Relaxed surfaces of RbPO3 (P-421c)

Miller indices refer to the conventional cell with roughly a = 7.8 Å, c = 11.1 Å. A slab's termination, or an adsorbate's site, needn't be the most stable one. Unless it was free, the lattice is the bulk crystal's, which may come from another functional.

A (101) slab (48 O, 16 P and 16 Rb atoms), relaxed in r2SCAN:
80
Lattice="7.7094 0 0 0 13.4156 0 0 0 27.372" pbc="T T F"
O 1.529 1.568 8.027
O 6.296 12.81 8.177
O 2.212 6.132 8.3
O 2.45 8.733 8.291
Rb 7.701 10.229 8.55
Rb 3.637 3.535 8.597
Rb 3.752 11.313 8.801
Rb 7.698 4.764 8.95
O 4.353 7.151 8.912
P 2.738 7.397 8.869
O 6.816 7.462 9.175
P 6.058 0.282 9.343
P 1.151 1.337 9.435
O 4.796 1.052 9.475
O 7.246 1.337 9.616
P 5.512 7.82 9.782
O 1.522 13.229 9.845
O 5.248 9.266 10.064
O 1.636 2.307 10.465
O 2.386 7.515 10.454
O 5.56 4.555 10.641
O 6.201 12.671 10.614
O 1.473 11.01 10.879
O 5.337 7.075 11.225
P 1.67 12.441 11.264
O 3.426 5.44 11.441
O 0.945 5.649 11.478
P 5.036 5.539 11.633
P 2.183 6.446 11.657
O 2.935 12.817 11.943
Rb 3.878 2.167 12.068
O 0.458 13.021 12.139
Rb 7.699 9.092 12.241
P 6.547 12.806 12.168
Rb 7.688 3.128 12.637
Rb 3.85 9.775 12.601
O 6.044 0.653 12.782
O 6.209 11.514 12.817
O 2.334 7.269 12.893
O 5.407 5.387 13.062
O 1.553 10.431 14.311
O 6.188 8.549 14.479
O 2.189 1.75 14.59
O 2.354 4.304 14.555
Rb 3.833 12.69 14.735
Rb 7.705 6.043 14.771
Rb 3.844 6.726 15.131
O 4.313 2.797 15.233
P 2.693 3.012 15.204
Rb 0.023 0.236 15.304
O 6.789 3.001 15.429
P 6.038 9.372 15.715
P 1.181 10.279 15.739
O 4.8 10.169 15.894
O 7.28 10.378 15.931
P 5.525 3.377 16.108
O 1.483 8.743 16.147
O 5.328 4.808 16.493
O 1.705 11.263 16.731
O 2.346 3.147 16.758
O 5.49 0.095 16.907
O 6.241 8.303 16.918
O 1.393 6.552 17.308
O 5.376 2.589 17.527
P 1.658 7.998 17.59
O 3.391 1.065 17.756
P 5.005 1.066 17.937
O 0.941 1.35 17.897
P 2.204 2.121 18.029
O 2.961 8.356 18.198
Rb 3.843 11.054 18.422
P 6.593 8.421 18.503
O 0.498 8.667 18.46
Rb 7.607 4.505 18.571
Rb 3.847 5.589 18.822
Rb 7.492 12.283 18.775
O 6.305 7.085 19.081
O 6.066 9.686 19.072
O 2.442 3.008 19.195
O 5.383 0.834 19.345

A (001) slab (24 O, 8 P and 8 Rb atoms), relaxed in r2SCAN:
40
Lattice="7.7094 0 0 0 7.7094 0 0 0 26.6941" pbc="T T F"
Rb 3.855 0 8.031
O 2.283 2 8.865
O 5.427 5.71 8.865
Rb 0 0 9.13
O 5.46 3.492 9.984
O 2.25 4.217 9.984
O 5.365 1.02 10.081
O 2.345 6.689 10.081
P 2.16 2.615 10.211
P 5.549 5.094 10.211
P 5.078 2.231 10.894
P 2.632 5.479 10.894
O 1.004 2.249 11.07
O 3.481 2.379 11.129
O 4.229 5.33 11.129
O 6.705 5.461 11.07
O 5.636 2.315 12.275
O 2.073 5.394 12.275
Rb 0 0 12.671
Rb 0 3.855 13.264
Rb 3.855 0 13.431
Rb 3.855 3.855 14.023
O 1.781 1.539 14.419
O 5.928 6.17 14.419
O 7.335 1.475 15.565
O 4.859 1.606 15.624
O 2.851 6.104 15.624
O 0.374 6.234 15.565
P 1.223 1.624 15.8
P 6.487 6.086 15.8
P 6.015 1.239 16.483
P 1.695 6.47 16.483
O 1.51 2.834 16.613
O 6.199 4.875 16.613
O 1.605 0.363 16.71
O 6.104 7.347 16.71
Rb 3.855 3.855 17.564
O 6.137 1.855 17.829
O 1.572 5.854 17.829
Rb 0 3.855 18.663
